Relaxed structures: C2/m CuAl(11-2) on P42/nmc ZrO2(100)

1 cell of CuAl(11-2) on 3 of ZrO2(100), with [1-10] along [011]; the film is strained by +4.3% and +0.0% in the plane and −1.3% along its normal. The learned potential PET-MAD placed the film on the substrate, for up to three pairs of terminations. DFT then relaxed up to 6 Å on each side of the interface, with the rest of the substrate held and the rest of the film rigid, and the same atoms of each slab alone.

The interface (25 Al, 25 Cu, 66 O and 33 Zr atoms), relaxed in r2SCAN+rVV10:
149
Lattice="3.5958 5.2012 0 -7.1917 5.2012 0 0 0 44.8" pbc="T T F"
O -5.395 6.178 7.037
O -1.799 6.178 7.037
O 1.797 6.178 7.037
O -1.799 3.429 7.092
O 1.797 3.429 7.092
O -1.799 8.63 7.092
Zr 0 2.107 7.376
Zr -3.596 7.309 7.376
Zr 0 7.309 7.376
Zr -5.393 4.759 8.642
Zr -1.797 4.759 8.642
Zr 1.799 4.759 8.642
O 0.001 0.749 8.896
O -3.597 3.389 8.929
O -0.001 3.389 8.929
O -3.594 5.95 8.896
O 0.001 5.95 8.896
O -3.597 8.59 8.929
O -5.396 4.185 10.706
O -1.8 4.185 10.706
O 1.796 4.185 10.706
O -1.797 1.598 10.86
Zr 0.003 2.546 10.863
O -5.393 6.799 10.86
O -1.797 6.799 10.86
Zr -3.593 7.747 10.863
Zr 0.003 7.747 10.863
O 0 1.041 12.548
O -3.596 3.642 12.548
O 0 3.642 12.548
Zr -5.394 5.201 12.548
Zr -1.798 5.201 12.548
Zr 1.798 5.201 12.548
O -3.596 6.242 12.548
O 0 6.242 12.548
O -3.596 8.843 12.548
O -1.798 1.56 14.346
Zr -3.596 2.601 14.346
Zr 0 2.601 14.346
O -5.394 4.16 14.346
O -1.798 4.16 14.346
O 1.798 4.16 14.346
O -5.394 6.761 14.346
O -1.798 6.761 14.346
Zr -3.596 7.802 14.346
O 0 1.041 16.144
O -3.596 3.642 16.144
O 0 3.642 16.144
Zr -5.394 5.201 16.144
Zr -1.798 5.201 16.144
Zr 1.798 5.201 16.144
O -3.596 6.242 16.144
O 0 6.242 16.144
O -3.596 8.843 16.144
O -1.798 1.56 17.942
Zr -3.596 2.601 17.942
Zr 0 2.601 17.942
O -5.394 4.16 17.942
O -1.798 4.16 17.942
O 1.798 4.16 17.942
O -5.394 6.761 17.942
O -1.798 6.761 17.942
Zr -3.596 7.802 17.942
O 0 1.041 19.739
O -3.596 3.642 19.739
O 0 3.642 19.739
Zr -5.394 5.201 19.739
Zr -1.798 5.201 19.739
Zr 1.798 5.201 19.739
O -3.596 6.242 19.739
O 0 6.242 19.739
O -3.596 8.843 19.739
O -1.866 6.784 21.434
O -5.419 4.16 21.536
O 1.724 4.169 21.52
O -5.383 6.755 21.521
Zr -0.039 7.714 21.477
Zr -3.624 7.808 21.491
O -1.774 1.564 21.61
Zr 0.013 2.676 21.587
O -1.592 4.211 21.6
O -3.528 3.741 23.154
O -0.187 6.288 23.221
Zr -5.371 5.182 23.307
O -3.677 8.901 23.254
O 0.129 1.12 23.393
Zr 1.857 5.16 23.407
Zr -1.874 5.145 23.49
O -3.623 6.321 23.481
O 0.186 3.747 23.58
O -1.935 1.541 24.664
Zr -0.122 7.743 24.83
O -5.326 4.024 25.006
Zr -0.236 2.448 25.124
Zr -3.549 7.912 25.104
O -1.959 3.971 25.227
O -1.82 6.614 25.276
O 2.566 4.49 25.386
O -5.417 7.006 25.479
Al -2.369 3.819 27.073
Cu -5.055 4.064 27.125
Al 2.63 4.802 27.171
Al -1.582 6.589 27.169
Cu 0.823 6.604 27.274
Al -5.368 6.936 27.382
Cu -0.569 2.137 27.777
Al 0.025 4.509 28.125
Cu -3.311 8.064 28.249
Cu -3.467 5.527 28.256
Cu -6.522 5.347 29.056
Al -4.641 3.697 29.531
Cu -1.955 3.62 29.649
Al 1.729 6.254 29.599
Al 0.436 2.474 29.968
Al -1.951 6.305 30.108
Cu -4.512 6.64 30.118
Al -4.382 9.115 30.513
Cu 0.134 4.785 30.639
Cu 0.089 7.363 31.146
Cu -3.432 4.677 31.573
Al -6.001 5.521 31.714
Al -1.365 3.142 32.12
Cu 1.201 2.957 32.227
Al -3.63 6.987 32.385
Cu -1.267 5.819 32.54
Al 1.298 5.636 32.647
Al -1.237 8.408 33.03
Cu -3.818 9.291 33.072
Cu -0.208 1.434 33.614
Cu -0.224 3.992 34.164
Al -2.832 4.901 34.173
Al -5.342 7.624 34.629
Cu -2.81 7.481 34.684
Al -0.472 6.298 34.867
Cu 1.943 5.119 34.997
Al -6.27 4.964 35.154
Al -1.744 2.469 35.381
Cu -4.233 3.443 35.455
Cu -4.021 5.855 36.277
Cu -1.699 4.841 36.552
Al 0.556 4.021 36.704
Cu -4.182 8.418 36.657
Cu 0.42 6.473 37.18
Al -2.032 7.205 37.167
Cu -5.758 4.43 37.498
Al 2.688 5.455 37.508
Al -5.89 6.863 37.556
Cu -1.133 2.642 37.789
Al -3.432 3.696 37.846

The strained slab of C2/m CuAl(11-2) alone (25 Al and 25 Cu atoms), relaxed in r2SCAN+rVV10:
50
Lattice="3.5958 5.2012 0 -7.1917 5.2012 0 0 0 24" pbc="T T F"
Cu 1.016 6.145 6.522
Al -2.662 3.326 6.76
Al -1.269 6.981 6.829
Cu -5.104 4.375 6.91
Al 2.828 4.54 6.87
Cu -0.463 1.972 7.169
Al -5.144 6.957 7.207
Al -0.29 4.455 7.547
Cu -3.053 5.506 7.713
Cu -3.072 8.037 8.147
Cu -6.545 5.354 8.798
Al 1.596 6.291 8.926
Al -4.512 3.796 9.198
Cu -1.951 3.664 9.307
Al 0.416 2.48 9.456
Al -1.847 6.318 9.718
Cu -4.43 6.533 9.669
Al -4.412 9.123 10.111
Cu 0.197 4.775 10.19
Cu 0.186 7.34 10.765
Cu -3.379 4.679 11.243
Al -5.972 5.542 11.322
Al -1.327 3.144 11.709
Cu 1.239 2.958 11.816
Al -3.592 6.988 11.975
Cu -1.229 5.82 12.129
Al 1.336 5.637 12.236
Al -1.2 8.409 12.62
Cu -3.78 9.293 12.662
Cu -0.171 1.436 13.204
Cu -0.186 3.994 13.753
Al -2.794 4.902 13.763
Al -5.304 7.625 14.218
Cu -2.772 7.482 14.273
Al -0.434 6.299 14.457
Cu 1.981 5.12 14.587
Al -6.233 4.966 14.744
Al -1.707 2.47 14.971
Cu -4.195 3.444 15.044
Cu -3.983 5.856 15.866
Cu -1.661 4.843 16.141
Cu -4.145 8.419 16.247
Al 0.594 4.022 16.294
Cu 0.457 6.475 16.77
Al -1.994 7.206 16.757
Cu -5.721 4.431 17.088
Al 2.726 5.457 17.098
Al -5.852 6.864 17.146
Cu -1.095 2.643 17.378
Al -3.394 3.697 17.436

The interface (25 Al, 25 Cu, 66 O and 33 Zr atoms), relaxed in r2SCAN+rVV10:
149
Lattice="3.5958 5.2012 0 -7.1917 5.2012 0 0 0 44.8" pbc="T T F"
O -5.395 6.178 6.9
O -1.799 6.178 6.9
O 1.797 6.178 6.9
O -1.799 3.429 6.955
O 1.797 3.429 6.955
O -1.799 8.63 6.955
Zr 0 2.107 7.239
Zr -3.596 7.309 7.239
Zr 0 7.309 7.239
Zr -5.393 4.759 8.505
Zr -1.797 4.759 8.505
Zr 1.799 4.759 8.505
O 0.001 0.749 8.759
O -3.597 3.389 8.792
O -0.001 3.389 8.792
O -3.594 5.95 8.759
O 0.001 5.95 8.759
O -3.597 8.59 8.792
O -5.396 4.185 10.569
O -1.8 4.185 10.569
O 1.796 4.185 10.569
O -1.797 1.598 10.723
Zr 0.003 2.546 10.726
O -5.393 6.799 10.723
O -1.797 6.799 10.723
Zr -3.593 7.747 10.726
Zr 0.003 7.747 10.726
O 0 1.041 12.411
O -3.596 3.642 12.411
O 0 3.642 12.411
Zr -5.394 5.201 12.411
Zr -1.798 5.201 12.411
Zr 1.798 5.201 12.411
O -3.596 6.242 12.411
O 0 6.242 12.411
O -3.596 8.843 12.411
O -1.798 1.56 14.208
Zr -3.596 2.601 14.208
Zr 0 2.601 14.208
O -5.394 4.16 14.208
O -1.798 4.16 14.208
O 1.798 4.16 14.208
O -5.394 6.761 14.208
O -1.798 6.761 14.208
Zr -3.596 7.802 14.208
O 0 1.041 16.006
O -3.596 3.642 16.006
O 0 3.642 16.006
Zr -5.394 5.201 16.006
Zr -1.798 5.201 16.006
Zr 1.798 5.201 16.006
O -3.596 6.242 16.006
O 0 6.242 16.006
O -3.596 8.843 16.006
O -1.798 1.56 17.804
Zr -3.596 2.601 17.804
Zr 0 2.601 17.804
O -5.394 4.16 17.804
O -1.798 4.16 17.804
O 1.798 4.16 17.804
O -5.394 6.761 17.804
O -1.798 6.761 17.804
Zr -3.596 7.802 17.804
O 0 1.041 19.602
O -3.596 3.642 19.602
O 0 3.642 19.602
Zr -5.394 5.201 19.602
Zr -1.798 5.201 19.602
Zr 1.798 5.201 19.602
O -3.596 6.242 19.602
O 0 6.242 19.602
O -3.596 8.843 19.602
O -1.81 1.551 21.37
Zr -3.557 2.645 21.425
Zr -0.054 2.62 21.352
O -5.252 4.173 21.439
O -1.802 4.184 21.375
O 1.717 4.168 21.394
O -5.462 6.768 21.385
O -1.756 6.78 21.442
Zr -3.595 7.713 21.354
O -3.643 8.9 23.045
O -3.663 6.208 23.069
O -0.064 3.645 23.166
Zr 1.756 5.102 23.227
Zr -5.513 5.241 23.212
O -0.128 1.087 23.303
Zr -1.775 5.122 23.34
O 0.05 6.248 23.312
O -3.209 3.578 23.365
O -5.381 3.914 24.751
O -1.978 6.598 24.8
Zr -3.692 7.744 24.753
Zr 0.021 2.596 24.941
O -5.413 6.621 24.898
O 1.829 3.989 24.955
Zr -0.276 7.643 24.958
O -1.833 1.68 25.367
O -1.114 4.321 25.361
Cu -2.15 9.218 26.689
Cu -5.312 6.506 26.944
Cu 1.963 3.906 27.109
Al -0.837 4.902 27.05
Al 1.589 6.397 27.151
Cu -0.65 7.396 27.697
Al -3.304 7.476 27.775
Cu 0.09 0.169 28.095
Al -4.003 4.765 28.069
Al 0.323 2.628 28.36
Cu -2.098 3.268 28.583
Cu -2.021 5.838 29.132
Cu -2.021 8.43 29.634
Al 2.483 4.071 29.671
Al 0.022 6.887 30.044
Cu -1.018 1.462 30.123
Al -5.854 5.566 30.234
Cu -3.519 4.394 30.501
Al -0.91 4.15 30.57
Cu 1.105 2.637 31.022
Al -3.492 7.011 30.956
Cu 1.133 5.19 31.566
Cu -2.469 2.536 32.106
Al -1.458 8.625 32.149
Al -0.395 0.995 32.533
Cu -5.021 6.011 32.64
Al -2.661 4.84 32.798
Cu -0.297 3.672 32.953
Al 2.267 3.489 33.06
Al -0.285 6.289 33.419
Cu -2.861 7.153 33.48
Cu -2.844 9.694 33.963
Cu 0.728 1.88 34.571
Al -1.847 2.71 34.606
Al -4.402 5.539 35.033
Cu -1.822 5.34 35.062
Al 0.565 4.204 35.26
Cu -4.299 8.175 35.423
Al -1.757 8.055 35.553
Cu 0.246 6.514 35.984
Al -0.093 0.142 36.139
Cu -3.131 3.793 36.552
Cu -3.197 6.33 37.045
Al 1.326 2.187 37.198
Al -1.467 2.12 37.38
Cu 1.528 4.736 37.461
Al -1.068 4.918 37.509
Al -5.004 4.829 37.785
Cu -1.189 7.505 37.865
Al -3.557 8.558 37.99

The strained slab of C2/m CuAl(11-2) alone (25 Al and 25 Cu atoms), relaxed in r2SCAN+rVV10:
50
Lattice="3.5958 5.2012 0 -7.1917 5.2012 0 0 0 25.6" pbc="T T F"
Cu -5.439 4.046 6.961
Cu -5.223 6.586 7.531
Cu 2.028 3.885 7.939
Al -3.11 7.553 8.063
Al -0.39 4.906 8.197
Al 1.837 6.322 8.274
Cu -0.546 7.439 8.254
Al -4.007 4.799 8.658
Cu -6.773 5.143 8.662
Al 0.472 2.502 9.115
Cu -2.029 3.341 9.182
Cu -2.056 5.936 9.72
Cu -2.029 8.453 10.233
Al 2.605 4.11 10.366
Al 0.046 6.933 10.642
Cu -1.005 1.514 10.813
Al -5.787 5.58 10.895
Cu -3.463 4.401 11.114
Al -0.874 4.204 11.191
Al -3.431 7.017 11.608
Cu 1.163 2.659 11.666
Cu 1.159 5.221 12.215
Cu -2.433 2.562 12.744
Al -1.422 8.651 12.787
Al -0.359 1.021 13.17
Cu -4.985 6.037 13.277
Al -2.625 4.866 13.435
Cu -0.261 3.698 13.59
Al 2.303 3.515 13.697
Al -0.25 6.315 14.057
Cu -2.825 7.179 14.118
Cu -2.808 9.72 14.601
Cu 0.764 1.906 15.208
Al -1.812 2.737 15.243
Cu -1.786 5.366 15.7
Al -4.366 5.565 15.671
Al 0.6 4.23 15.898
Cu -4.263 8.201 16.06
Al -1.721 8.081 16.191
Cu 0.282 6.54 16.622
Al -0.057 0.168 16.777
Cu -3.095 3.82 17.19
Cu -3.161 6.356 17.682
Al 1.361 2.214 17.835
Al -1.431 2.147 18.017
Cu 1.564 4.762 18.098
Al -1.032 4.944 18.147
Al -4.969 4.856 18.422
Cu -1.153 7.531 18.503
Al -3.522 8.584 18.628

The interface (25 Al, 25 Cu, 66 O and 33 Zr atoms), relaxed in r2SCAN+rVV10:
149
Lattice="3.5958 5.2012 0 -7.1917 5.2012 0 0 0 44.8" pbc="T T F"
O -5.395 6.178 6.839
O -1.799 6.178 6.839
O 1.797 6.178 6.839
O -1.799 3.429 6.894
O 1.797 3.429 6.894
O -1.799 8.63 6.894
Zr 0 2.107 7.179
Zr -3.596 7.309 7.179
Zr 0 7.309 7.179
Zr -5.393 4.759 8.444
Zr -1.797 4.759 8.444
Zr 1.799 4.759 8.444
O 0.001 0.749 8.698
O -3.597 3.389 8.731
O -0.001 3.389 8.731
O -3.594 5.95 8.698
O 0.001 5.95 8.698
O -3.597 8.59 8.731
O -5.396 4.185 10.508
O -1.8 4.185 10.508
O 1.796 4.185 10.508
O -1.797 1.598 10.662
Zr 0.003 2.546 10.666
O -5.393 6.799 10.662
O -1.797 6.799 10.662
Zr -3.593 7.747 10.666
Zr 0.003 7.747 10.666
O 0 1.041 12.35
O -3.596 3.642 12.35
O 0 3.642 12.35
Zr -5.394 5.201 12.35
Zr -1.798 5.201 12.35
Zr 1.798 5.201 12.35
O -3.596 6.242 12.35
O 0 6.242 12.35
O -3.596 8.843 12.35
O -1.798 1.56 14.148
Zr -3.596 2.601 14.148
Zr 0 2.601 14.148
O -5.394 4.16 14.148
O -1.798 4.16 14.148
O 1.798 4.16 14.148
O -5.394 6.761 14.148
O -1.798 6.761 14.148
Zr -3.596 7.802 14.148
O 0 1.041 15.946
O -3.596 3.642 15.946
O 0 3.642 15.946
Zr -5.394 5.201 15.946
Zr -1.798 5.201 15.946
Zr 1.798 5.201 15.946
O -3.596 6.242 15.946
O 0 6.242 15.946
O -3.596 8.843 15.946
O -1.798 1.56 17.744
Zr -3.596 2.601 17.744
Zr 0 2.601 17.744
O -5.394 4.16 17.744
O -1.798 4.16 17.744
O 1.798 4.16 17.744
O -5.394 6.761 17.744
O -1.798 6.761 17.744
Zr -3.596 7.802 17.744
O 0 1.041 19.542
O -3.596 3.642 19.542
O 0 3.642 19.542
Zr -5.394 5.201 19.542
Zr -1.798 5.201 19.542
Zr 1.798 5.201 19.542
O -3.596 6.242 19.542
O 0 6.242 19.542
O -3.596 8.843 19.542
O -1.852 1.572 21.296
Zr -0.002 2.506 21.277
O -5.417 4.184 21.323
O -1.888 4.179 21.34
O -1.807 6.754 21.337
Zr -0.032 7.805 21.285
O 1.947 4.178 21.378
O -5.356 6.782 21.354
Zr -3.569 7.843 21.35
O -0.054 1.013 23.011
O -0.036 3.698 22.971
O -3.672 3.619 23.099
Zr -1.835 5.117 23.175
Zr 1.729 5.144 23.228
O -3.57 6.235 23.248
O -0.085 6.245 23.244
Zr -5.371 5.081 23.289
O -3.309 8.805 23.302
Zr -0.077 2.518 24.64
O 1.754 3.843 24.773
O -5.575 6.543 24.78
Zr 0.034 7.732 24.846
O -1.79 1.363 24.857
O -1.781 3.933 24.872
Zr -3.903 7.628 24.899
O -1.843 6.793 25.243
O -4.766 4.227 25.266
Cu -1.629 1.302 26.889
Al -4.438 4.787 26.948
Cu -1.75 3.841 27
Al -1.977 6.284 27.028
Al 0.387 2.433 27.561
Cu -4.265 7.22 27.61
Al 2.874 4.493 27.836
Cu 0.233 5.089 27.836
Al -3.352 2.454 28.215
Cu -2.206 8.364 28.422
Cu -5.797 5.708 28.878
Al -1.168 3.985 29.483
Cu 1.509 3.083 29.554
Al -3.69 6.728 29.935
Cu -1.107 6.556 29.978
Al 1.273 5.454 30.053
Cu -3.597 9.469 30.327
Al -4.612 4.041 30.398
Al 0.023 1.656 30.787
Cu -2.563 2.526 30.837
Cu -2.544 5.058 31.395
Cu -2.546 7.613 31.947
Al 2.061 3.299 31.99
Al -0.472 6.072 32.373
Cu 2.094 5.886 32.48
Al -6.334 4.715 32.639
Cu -3.97 3.547 32.793
Al -1.406 3.364 32.9
Cu 0.659 1.82 33.32
Al -3.941 6.136 33.283
Cu 0.683 4.361 33.843
Cu 0.691 6.94 34.382
Al -1.92 7.811 34.479
Cu -5.483 5.197 34.917
Al 2.729 5.396 34.873
Al -3.164 4.019 35.133
Cu -0.78 2.841 35.269
Al 1.793 2.696 35.374
Al -0.772 5.411 35.595
Cu -3.353 6.349 35.78
Cu -3.234 8.883 36.426
Cu 0.33 1.014 36.872
Al -2.435 2.051 36.983
Cu -2.262 4.545 37.403
Al -4.779 4.785 37.365
Al -1.875 7.186 37.61
Al 2.145 4.718 37.725
Cu -4.797 7.35 37.669
Al -0.065 3.212 37.751
Cu -0.122 5.577 38.044

The strained slab of C2/m CuAl(11-2) alone (25 Al and 25 Cu atoms), relaxed in r2SCAN+rVV10:
50
Lattice="3.5958 5.2012 0 -7.1917 5.2012 0 0 0 24" pbc="T T F"
Al 0.677 2.816 6.506
Cu -1.618 3.897 6.618
Al -4.071 4.869 6.802
Al -1.851 6.291 6.805
Cu -4.182 7.301 6.904
Al 2.861 4.527 7.211
Cu 0.404 5.239 7.203
Al -3.328 2.504 7.651
Cu -2.168 8.513 7.736
Cu -1.067 1.697 7.795
Cu -5.923 5.886 8.122
Cu 1.465 3.099 8.934
Al -1.031 4.06 9.004
Al -3.705 6.793 9.265
Cu -1.129 6.625 9.404
Al 1.289 5.448 9.509
Cu -3.551 9.457 9.71
Al -4.616 4.111 9.771
Al 0.056 1.641 10.219
Cu -2.549 2.551 10.235
Cu -2.569 5.097 10.798
Cu -2.558 7.637 11.343
Al 2.049 3.323 11.386
Al -0.484 6.096 11.77
Cu 2.082 5.91 11.877
Al -6.345 4.739 12.035
Cu -3.982 3.571 12.19
Al -1.417 3.388 12.297
Cu 0.647 1.844 12.717
Al -3.952 6.16 12.68
Cu 0.672 4.385 13.24
Cu 0.679 6.964 13.779
Al -1.932 7.835 13.876
Cu -5.494 5.221 14.313
Al 2.717 5.42 14.27
Al -3.175 4.043 14.529
Cu -0.791 2.865 14.665
Al 1.781 2.72 14.77
Al -0.784 5.435 14.991
Cu -3.365 6.373 15.177
Cu -3.245 8.907 15.823
Cu 0.318 1.038 16.268
Al -2.447 2.075 16.38
Cu -2.273 4.569 16.8
Al -4.791 4.809 16.761
Al -1.886 7.21 17.007
Al -0.077 3.236 17.148
Al 2.133 4.742 17.122
Cu -4.809 7.374 17.066
Cu -0.133 5.601 17.441
